Relaxed crystal structures

SrMg3Ga2 (C2/m), relaxed in r2SCAN:
{"group": "C2/m", "cell": {"a": 16.434, "b": 4.534, "c": 8.549, "beta": 115.11}, "sites": [["Sr", "4i", 0.1507, 0, 0.0709], ["Mg", "4i", 0.0387, 0, 0.361], ["Mg", "4i", 0.3186, 0, 0.5526], ["Mg", "4i", 0.403, 0, 0.307], ["Ga", "4i", 0.1892, 0, 0.6877], ["Ga", "4i", 0.4807, 0, 0.8452]]}

Mg3Au2Ga3 (Cmcm), relaxed in r2SCAN:
{"group": "Cmcm", "cell": {"a": 4.245, "b": 9.799, "c": 14.344}, "sites": [["Mg", "4c", 0, 0.1577, 0.25], ["Mg", "8f", 0, 0.4267, 0.1191], ["Au", "8f", 0, 0.287, 0.612], ["Ga", "4c", 0, 0.8791, 0.25], ["Ga", "8f", 0, 0.119, 0.0357]]}

YMgHg2 (Fm-3m), relaxed in r2SCAN:
{"group": "Fm-3m", "cell": {"a": 7.124}, "sites": [["Y", "4a", 0, 0, 0], ["Mg", "4b", 0.5, 0.5, 0.5], ["Hg", "8c", 0.25, 0.25, 0.25]]}

MgRuB (Fddd), relaxed in r2SCAN:
{"group": "Fddd", "origin": 2, "cell": {"a": 6.502, "b": 9.329, "c": 10.305}, "sites": [["Mg", "16c", 0, 0, 0], ["Ru", "16g", 0.125, 0.125, 0.4881], ["B", "16f", 0.125, 0.4532, 0.125]]}

MgRuB (Pnma), relaxed in r2SCAN:
{"group": "Pnma", "cell": {"a": 6.531, "b": 3.139, "c": 7.042}, "sites": [["Mg", "4c", 0.0106, 0.25, 0.1677], ["Ru", "4c", 0.1568, 0.25, 0.5566], ["B", "4c", 0.7968, 0.25, 0.6425]]}

Y3Mg2Cu3 (P63/mcm), relaxed in r2SCAN:
{"group": "P6_3/mcm", "cell": {"a": 8.331, "c": 5.667}, "sites": [["Y", "6g", 0.2688, 0, 0.25], ["Mg", "4d", "1/3", "2/3", 0], ["Cu", "6g", 0.6059, 0, 0.25]]}

Y3Mg2Cu3 (Cmcm), relaxed in r2SCAN:
{"group": "Cmcm", "cell": {"a": 3.875, "b": 12.605, "c": 14.2}, "sites": [["Y", "4c", 0, 0.1555, 0.25], ["Y", "8f", 0, 0.4414, 0.1202], ["Mg", "8f", 0, 0.2718, 0.5777], ["Cu", "4c", 0, 0.8388, 0.25], ["Cu", "8f", 0, 0.0907, 0.0368]]}

ScMg3Au2 (Pmc21), relaxed in r2SCAN:
{"group": "Pmc2_1", "cell": {"a": 4.326, "b": 8.342, "c": 6.557}, "sites": [["Sc", "2a", 0, 0.0709, 0], ["Mg", "2a", 0, 0.3117, 0.3824], ["Mg", "2b", 0.5, 0.1994, 0.6811], ["Mg", "2b", 0.5, 0.4236, 0.0696], ["Au", "2a", 0, 0.3729, 0.7913], ["Au", "2b", 0.5, 0.1157, 0.2797]]}
